Relaxed point defects in ScTi2N2 (Immm)

Each is one defect in a periodic cell, named by the atoms that it adds and removes. Nearby atoms may have rearranged, and its site needn't be the most stable one. Unless it was free, the lattice is the bulk crystal's, which may come from another functional.

One interstitial H atom (HN18Sc9Ti18), relaxed in r2SCAN with the lattice free:
46
Lattice="-4.6702 -6.1824 4.8045 -4.6702 6.1824 4.8045 -4.6702 6.1824 -4.8045" pbc="T T T"
N -6.218 6.183 -3.199
Ti -6.223 4.121 -2.992
N -7.773 4.121 -1.61
N -4.655 4.121 -1.612
Sc -3.103 0.008 0.001
Sc -6.217 4.121 -0.011
Sc -9.327 8.253 -0.008
N -7.773 0 1.609
N -4.659 0.001 1.605
N -10.887 4.121 1.597
N -7.773 4.121 1.602
N -4.66 4.121 1.597
N -10.888 8.241 1.605
N -7.773 8.242 1.608
Ti -7.773 -2.061 1.822
Ti -4.654 -2.061 1.813
Ti -10.888 2.058 1.814
Ti -7.773 2.064 1.818
Ti -4.659 2.058 1.814
Ti -10.888 6.184 1.814
Ti -7.773 6.178 1.818
Ti -9.336 -0.001 2.975
Ti -6.211 -0.001 2.975
Ti -3.103 0.002 2.986
Ti -9.349 4.121 2.96
Ti -6.198 4.121 2.96
Ti -9.336 8.243 2.975
N -6.222 -2.061 3.192
N -9.328 2.061 3.188
N -6.219 2.061 3.188
N -3.103 2.06 3.189
N -9.328 6.181 3.188
N -6.219 6.181 3.188
Sc -7.773 -2.061 4.8
Sc -4.66 -2.061 4.794
Sc -10.89 2.071 4.796
Sc -7.773 2.051 4.806
Sc -13.997 6.171 4.796
Sc -10.89 6.171 4.796
H -7.773 4.121 5.171
N -9.329 2.058 6.41
Ti -9.329 0.002 6.618
Ti -7.773 -2.061 7.777
Ti -10.882 2.061 7.779
Ti -7.773 2.058 7.791
N -7.773 -0.001 7.993

Cu in place of one Sc atom (CuN30Sc14Ti30), relaxed in r2SCAN:
75
Lattice="0 0 -9.604 -7.7768 -6.1895 4.802 -7.7768 6.1895 -4.802" pbc="T T T"
Ti -9.334 4.125 -12.607
Ti -6.213 4.125 -12.607
Ti -7.773 6.187 -11.486
N -7.773 4.132 -11.252
Sc -12.488 0.014 -9.603
Sc -3.059 0.014 -9.603
Sc -9.326 4.109 -9.603
Sc -6.221 4.109 -9.603
N -10.892 -0.008 -7.999
N -7.773 -0.011 -7.997
N -4.655 -0.008 -7.999
N -7.773 4.132 -7.954
N -13.963 -0.018 -7.924
N -1.584 -0.018 -7.923
Ti -10.887 -2.074 -7.79
Ti -7.773 -2.079 -7.788
Ti -4.659 -2.074 -7.79
Ti -10.88 2.057 -7.785
Ti -7.773 2.057 -7.78
Ti -4.667 2.057 -7.785
Ti -7.773 6.187 -7.72
Ti -12.407 -0.009 -6.603
Ti -9.331 -0.017 -6.622
Ti -6.216 -0.017 -6.622
Ti -3.14 -0.009 -6.603
Ti -9.334 4.125 -6.599
Ti -6.213 4.125 -6.599
N -12.447 -2.072 -6.415
N -9.327 -2.074 -6.414
N -6.219 -2.074 -6.414
N -3.1 -2.072 -6.415
N -9.325 2.044 -6.415
N -6.222 2.045 -6.415
N -12.43 2.051 -6.401
N -3.117 2.051 -6.401
Cu -7.772 -5.283 -4.801
Sc -10.885 -2.078 -4.801
Sc -7.773 -2.089 -4.801
Sc -4.662 -2.078 -4.801
Sc -7.773 1.997 -4.801
Sc -10.873 2.051 -4.801
Sc -4.674 2.051 -4.801
N -12.447 -2.072 -3.187
N -9.327 -2.074 -3.187
N -6.219 -2.074 -3.187
N -3.1 -2.072 -3.187
N -9.325 2.044 -3.187
N -6.222 2.045 -3.187
N -12.43 2.051 -3.201
N -3.117 2.051 -3.201
Ti -9.347 -4.131 -2.971
Ti -6.2 -4.131 -2.97
Ti -12.407 -0.009 -2.998
Ti -9.331 -0.017 -2.98
Ti -6.216 -0.017 -2.98
Ti -3.139 -0.009 -2.998
Ti -10.887 -2.074 -1.812
Ti -7.773 -2.079 -1.814
Ti -4.659 -2.074 -1.812
Ti -10.88 2.057 -1.817
Ti -7.773 2.057 -1.822
Ti -4.667 2.057 -1.817
N -13.963 -0.018 -1.678
N -1.584 -0.018 -1.678
N -7.773 -4.145 -1.62
N -10.892 -0.008 -1.602
N -7.773 -0.011 -1.605
N -4.655 -0.008 -1.602
Sc -9.332 -4.13 0.001
Sc -6.215 -4.129 0.001
Sc -9.335 -0.004 0.001
Sc -6.212 -0.004 0.001
N -7.773 -4.145 1.623
Ti -9.347 -4.131 2.973
Ti -6.2 -4.131 2.973

Cu in place of one Ti atom (CuN30Sc15Ti29), relaxed in r2SCAN:
75
Lattice="0 0 -9.604 -7.7768 -6.1895 4.802 -7.7768 6.1895 -4.802" pbc="T T T"
Ti -9.301 4.164 -12.576
Ti -6.253 4.164 -12.576
N -7.777 4.086 -11.245
Sc 0 0 -9.556
Sc -9.325 4.103 -9.597
Sc -6.228 4.103 -9.597
N -13.895 0 -8.045
N -10.879 0 -8.001
N -7.777 0 -7.995
N -4.675 0 -8.001
N -1.658 0 -8.045
N -7.777 4.123 -7.991
Ti -10.884 -2.063 -7.788
Ti -7.777 -2.057 -7.781
Ti -4.669 -2.063 -7.788
Ti -10.884 2.063 -7.788
Ti -7.777 2.057 -7.781
Ti -4.669 2.063 -7.788
Ti -12.45 0 -6.659
Ti -3.104 0 -6.659
Ti -9.329 0 -6.617
Ti -6.225 0 -6.617
Ti -9.337 4.131 -6.629
Ti -6.216 4.131 -6.629
N -12.462 -2.05 -6.426
N -9.334 -2.065 -6.415
N -6.219 -2.065 -6.415
N -3.092 -2.05 -6.426
N -12.462 2.05 -6.426
N -9.334 2.065 -6.415
N -6.219 2.065 -6.415
N -3.092 2.05 -6.426
Cu 0 0 -5.89
Sc -10.888 -2.079 -4.809
Sc -7.777 -2.08 -4.804
Sc -4.666 -2.079 -4.809
Sc -10.888 2.079 -4.809
Sc -7.777 2.08 -4.804
Sc -4.666 2.079 -4.809
N -12.441 -2.065 -3.206
N -9.326 -2.076 -3.2
N -6.228 -2.076 -3.2
N -3.112 -2.065 -3.206
N -12.441 2.065 -3.206
N -9.326 2.076 -3.2
N -6.228 2.076 -3.2
N -3.112 2.065 -3.206
Ti -9.301 -4.164 -2.972
Ti -6.253 -4.164 -2.972
Ti -12.428 0 -3.007
Ti -9.338 0 -3.012
Ti -6.215 0 -3.012
Ti -3.126 0 -3.007
Ti 0 0 -2.993
Ti -10.878 -2.071 -1.837
Ti -4.676 -2.071 -1.837
Ti -7.777 -2.045 -1.821
Ti -7.777 2.045 -1.821
Ti -10.878 2.071 -1.837
Ti -4.676 2.071 -1.837
N -7.777 -4.086 -1.641
N -13.995 0 -1.619
N -10.88 0 -1.631
N -7.777 0 -1.634
N -4.674 0 -1.631
N -1.559 0 -1.619
Sc -9.325 -4.103 0.007
Sc -6.228 -4.103 0.007
Sc -12.409 0 -0.045
Sc -9.324 0 -0.008
Sc -6.229 0 -0.008
Sc -3.144 0 -0.045
N -7.777 -4.123 1.613
Ti -9.337 -4.131 2.975
Ti -6.216 -4.131 2.975

Cu in place of one N atom (CuN29Sc15Ti30), relaxed in r2SCAN:
75
Lattice="0 0 -9.604 -7.7768 -6.1895 4.802 -7.7768 6.1895 -4.802" pbc="T T T"
Ti -9.315 4.139 -12.593
Ti -6.218 3.965 -12.516
N -7.79 4.121 -11.193
Sc -9.301 0.002 -9.603
Sc -6.218 0.002 -9.588
Sc -3.135 0.002 -9.603
Sc -9.35 4.085 -9.605
Sc -6.218 4.12 -9.594
Cu -13.995 0.002 -8.053
N -10.839 0.002 -8
N -7.766 0.002 -7.983
N -4.67 0.002 -7.984
N -1.597 0.002 -8
N -7.777 4.119 -7.992
Ti -10.898 -2.051 -7.792
Ti -7.765 -2.063 -7.784
Ti -4.671 -2.063 -7.784
Ti -10.898 2.054 -7.792
Ti -7.765 2.066 -7.785
Ti -4.671 2.066 -7.785
Ti -9.329 0.002 -6.612
Ti -6.218 0.002 -6.609
Ti -3.107 0.002 -6.612
Ti -9.337 4.126 -6.639
Ti -6.218 4.149 -6.597
N -12.423 -2.068 -6.391
N -9.309 -2.07 -6.421
N -6.218 -2.064 -6.41
N -3.127 -2.07 -6.421
Ti -12.24 0.002 -6.445
Ti -0.196 0.002 -6.445
N -12.423 2.072 -6.391
N -9.309 2.074 -6.421
N -6.218 2.067 -6.41
N -3.127 2.074 -6.421
Sc -10.863 -2.105 -4.803
Sc -7.77 -2.045 -4.801
Sc -4.666 -2.045 -4.801
Sc -7.77 2.049 -4.802
Sc -4.666 2.049 -4.802
Sc -10.863 2.109 -4.803
N -12.436 -2.07 -3.19
N -9.325 -2.058 -3.201
N -3.111 -2.058 -3.201
N -6.218 -2.007 -3.183
N -6.218 2.011 -3.183
N -12.436 2.074 -3.19
N -9.325 2.062 -3.201
N -3.111 2.062 -3.201
Ti -9.315 -4.135 -2.99
Ti -15.543 0.002 -3.034
Ti -12.447 0.002 -3.034
Ti -9.32 0.002 -3.01
Ti -6.218 0.002 -2.965
Ti -3.117 0.002 -3.01
Ti -6.218 -3.961 -2.913
Ti -10.876 -2.064 -1.837
Ti -7.794 -2.045 -1.8
Ti -4.642 -2.045 -1.8
Ti -7.794 2.049 -1.8
Ti -4.642 2.049 -1.799
Ti -10.876 2.068 -1.837
N -10.837 0.002 -1.658
N -1.599 0.002 -1.658
N -7.79 -4.117 -1.589
N -13.995 0.002 -1.637
N -7.771 0.002 -1.605
N -4.665 0.002 -1.605
Sc -12.296 0.002 -0.121
Sc -0.14 0.002 -0.121
Sc -9.35 -4.081 0
Sc -6.218 -4.116 0.01
N -7.777 -4.115 1.612
Ti -9.337 -4.122 2.965
Ti -6.218 -4.145 3.007
